Relaxed point defects in AgI (P4/nmm)

Each is one defect in a periodic cell, named by the atoms that it adds and removes. Nearby atoms may have rearranged, and its site needn't be the most stable one. Unless it was free, the lattice is the bulk crystal's, which may come from another functional.

One I vacancy (Ag24I23, charge +1), relaxed in r2SCAN+rVV10:
47
Lattice="-4.3943 -8.7885 -6.4365 4.3943 -8.7885 6.4365 -8.7885 4.3943 6.4365" pbc="T T T"
I -2.332 -13.051 -1.941
I -2.232 -8.743 -1.861
I -2.195 -4.414 -1.864
I -6.595 -8.784 -1.837
I -6.534 -4.42 -1.841
Ag -2.2 -6.584 0.047
Ag -6.744 -2.217 0.042
Ag -4.515 -13.031 0.09
Ag -6.643 -10.953 0.062
Ag -2.344 -10.825 0.093
Ag -0.04 -8.816 0.066
Ag -4.42 -8.739 0.052
Ag -10.861 -6.75 0.138
Ag -6.526 -6.63 0.073
Ag -8.644 -4.555 0.097
Ag -4.381 -4.481 0.051
Ag -0.017 -4.328 0.065
Ag -2.369 -2.332 0.103
I -0.011 -11.096 1.879
I -0.008 -6.576 1.905
I -8.921 -2.187 1.921
I -0.042 -2.066 1.888
I -4.44 -10.946 1.986
I -8.729 -6.633 1.988
I -4.358 -6.593 1.968
I -4.508 -2.262 1.965
I -6.459 -13.311 4.531
I 2.091 -8.925 4.471
I -6.492 -8.699 4.547
I -2.182 -8.821 4.552
I -6.639 -4.366 4.615
I -2.243 -4.389 4.611
I -6.597 -0.023 4.606
Ag 1.368 -6.605 5.805
Ag -5.779 -11.005 5.898
Ag -8.81 -7.994 5.876
Ag -8.794 3.579 5.855
Ag -1.98 -6.612 6.445
Ag -0.111 -8.974 6.514
Ag -4.245 -8.644 6.518
Ag -4.425 -4.261 6.48
Ag -6.576 -2.186 6.526
Ag -4.38 -0.058 6.486
Ag -6.431 -6.461 6.554
I 0.206 -6.619 8.314
I -4.242 -6.523 8.351
I -4.392 -2.175 8.436

One I vacancy (Ag24I23, charge -1), relaxed in r2SCAN+rVV10:
47
Lattice="-4.3943 -8.7885 -6.4365 4.3943 -8.7885 6.4365 -8.7885 4.3943 6.4365" pbc="T T T"
I -2.254 -13.165 -1.958
I -6.584 -8.773 -1.886
I -2.214 -8.772 -1.894
I -6.554 -4.404 -1.89
I -2.197 -4.424 -1.891
Ag -8.839 -4.385 -0.054
Ag -4.343 -13.19 -0.04
Ag -2.182 -11.06 -0.044
Ag -0.028 -8.854 0.04
Ag -4.389 -8.791 0
Ag -6.595 -6.577 -0.001
Ag -2.195 -6.61 -0.007
Ag -10.992 -6.534 -0.028
Ag -4.38 -4.367 -0.005
Ag -0.009 -4.316 0.045
Ag -2.212 -2.147 -0.029
Ag -0.007 -17.296 0.147
Ag -1.845 -15.378 0.134
Ag -0.001 -13.465 0.156
I 0.015 -11.102 1.832
I -0.004 -6.588 1.847
I -8.908 -2.194 1.815
I -0.013 -2.073 1.838
I -4.383 -10.984 1.861
I -8.783 -6.583 1.857
I -4.388 -6.577 1.861
I -4.442 -2.193 1.874
I -6.552 -13.228 4.49
I -6.563 -8.759 4.515
I 2.164 -8.838 4.487
I -2.196 -8.797 4.557
I -6.63 -4.383 4.566
I -2.218 -4.41 4.57
I -6.604 -0.017 4.568
Ag -4.441 -8.79 6.39
Ag 0.052 -8.788 6.393
Ag -6.57 -6.654 6.417
Ag -4.418 -4.389 6.444
Ag -2.196 -2.208 6.436
Ag -4.406 0.004 6.436
Ag -2.269 -10.981 6.452
Ag -2.105 -6.619 6.47
Ag -6.567 -2.2 6.45
Ag -6.941 -10.996 6.593
I -4.339 -6.603 8.288
I 0.155 -6.595 8.255
I -4.381 -2.181 8.332

One interstitial I atom (Ag24I25, charge +1), loosely relaxed in r2SCAN+rVV10:
49
Lattice="-4.3943 -8.7885 -6.4365 4.3943 -8.7885 6.4365 -8.7885 4.3943 6.4365" pbc="T T T"
I -4.452 -8.105 -4.819
I -2.379 -13.116 -1.955
I -2.26 -4.394 -1.875
I -2.206 -8.793 -1.839
I -6.595 -8.795 -1.715
I -6.602 -4.337 -1.711
Ag -2.463 -2.218 -0.053
Ag -2.473 -10.953 -0.003
Ag -10.752 -6.649 -0.029
Ag -2.261 -6.596 0.014
Ag -6.616 -11.002 0.141
Ag -8.762 -8.83 0.146
Ag -4.393 -8.738 0.105
Ag -6.55 -6.57 0.145
Ag -4.398 -4.437 0.114
Ag -4.48 -13.15 0.156
Ag -8.74 -4.394 0.179
Ag -6.657 -2.152 0.193
I -0.091 -14.059 1.584
I -0.017 -2.535 1.672
I -0.039 -10.745 1.756
I -0.002 -6.597 1.889
I -4.408 -10.958 2.02
I -8.773 -6.592 2.011
I -4.326 -6.584 1.997
I -8.877 -2.164 2.035
I -4.38 -2.204 1.994
I -6.431 -13.192 4.536
I 2.024 -8.796 4.486
I -6.46 -4.356 4.544
I -6.471 -0.031 4.545
I -6.455 -8.724 4.554
I -2.207 -8.781 4.684
I -2.199 -4.402 4.667
Ag -8.802 3.381 5.58
Ag -8.822 -7.778 5.657
Ag 1.84 -6.555 6.22
Ag -8.751 -0.365 6.165
Ag -6.268 -10.965 6.296
Ag -8.699 -4.166 6.26
Ag -6.403 -6.476 6.468
Ag -6.479 -2.206 6.494
Ag -0.058 -8.803 6.58
Ag -4.351 -8.729 6.592
Ag -2.144 -6.585 6.584
Ag -4.343 -4.341 6.569
I 0.102 -6.59 8.431
I -4.365 -6.554 8.454
I -4.413 -2.189 8.481

One interstitial Ag atom (Ag25I24, charge +1), loosely relaxed in r2SCAN+rVV10:
49
Lattice="-4.3943 -8.7885 -6.4365 4.3943 -8.7885 6.4365 -8.7885 4.3943 6.4365" pbc="T T T"
I -2.19 -13.217 -1.902
I -6.626 -8.79 -1.893
I -6.587 -4.388 -1.9
I -2.198 -4.376 -1.897
I -2.192 -8.795 -1.634
Ag -8.778 -4.391 -0.066
Ag -6.576 -6.579 -0.042
Ag -4.404 -4.376 0.002
Ag -2.249 -2.181 -0.021
Ag -2.2 -11.161 0.072
Ag -4.552 -8.793 0.054
Ag -2.215 -6.443 0.073
I -0.014 -15.361 1.883
I -4.399 -10.984 1.88
I 0.012 -11.007 1.88
I -8.767 -6.616 1.88
I -4.422 -6.589 1.88
I 0.001 -6.573 1.877
Ag -10.986 -4.399 1.873
I -8.755 -2.176 1.871
I -4.4 -2.19 1.89
I -0.022 -2.212 1.871
I -6.604 -13.2 4.503
I -6.592 -8.794 4.533
I 2.186 -8.79 4.531
I -6.576 -4.399 4.522
I -2.193 -4.405 4.542
I -6.606 -0.012 4.534
I -2.191 -8.789 4.552
Ag -6.587 -10.978 6.375
Ag -2.145 -10.98 6.406
Ag -8.774 -8.778 6.397
Ag -0.01 -8.771 6.441
Ag -4.384 -8.74 6.404
Ag -6.555 -6.588 6.432
Ag -2.169 -6.582 6.44
Ag 2.169 -6.608 6.415
Ag -4.382 -4.395 6.435
Ag -0.024 -4.407 6.428
Ag -6.566 -2.217 6.435
Ag -2.2 -2.233 6.426
Ag -8.783 -0.011 6.402
Ag -4.411 -0.048 6.411
Ag -6.584 2.162 6.382
Ag -8.625 -4.394 6.508
I -4.371 -6.597 8.323
I 0.025 -6.584 8.323
I -4.38 -2.188 8.322
Ag -4.417 -4.387 12.806

I in place of one Ag atom (Ag23I25, charge -2), relaxed in r2SCAN+rVV10:
48
Lattice="-4.3943 -8.7885 -6.4365 4.3943 -8.7885 6.4365 -8.7885 4.3943 6.4365" pbc="T T T"
I -2.334 -8.825 -2.063
I -6.644 -8.801 -1.792
I -2.021 -4.223 -1.8
I -2.112 -13.409 -1.707
Ag -2.23 -6.625 -0.262
Ag -2.371 -10.989 -0.179
Ag -2.051 -2.052 -0.171
Ag -4.361 -4.348 -0.106
Ag -4.395 -8.795 0.003
Ag -10.924 -6.52 0.022
Ag -6.47 -6.547 -0.04
Ag -8.836 -4.365 -0.016
Ag -8.811 -8.699 0.132
I -0.901 -0.038 1.2
I -0.239 -10.849 1.705
I -0.147 -6.717 1.687
I -4.277 -6.558 1.816
I -4.387 -2.258 1.843
I -4.474 -11.008 1.865
I -8.546 -6.51 1.922
I -8.597 -2.197 1.9
I 0.731 -2.912 2.221
I 0.584 -14.68 2.277
I 1.802 -8.8 4.137
I -2.228 -13.172 4.515
I -6.558 -8.783 4.519
I -2.351 -8.76 4.543
I -6.514 -4.399 4.548
I -6.452 -0.011 4.535
I -2.178 -4.362 4.591
I -6.715 -13.148 4.691
Ag -8.878 -4.401 6.149
Ag -2.098 -10.951 6.353
Ag -8.757 -8.909 6.447
Ag 0.059 -8.83 6.357
Ag 2.265 -6.788 6.369
Ag -6.759 -6.633 6.418
Ag -2.329 -6.616 6.437
Ag -6.673 -2.154 6.406
Ag -8.715 0.147 6.399
Ag -6.611 -11.035 6.541
Ag -4.498 -8.828 6.496
Ag 0 -4.467 6.481
Ag -4.384 -4.369 6.46
Ag -2.335 -2.168 6.515
I -4.534 -6.564 8.297
I -0.168 -6.633 8.301
I -4.514 -2.197 8.362
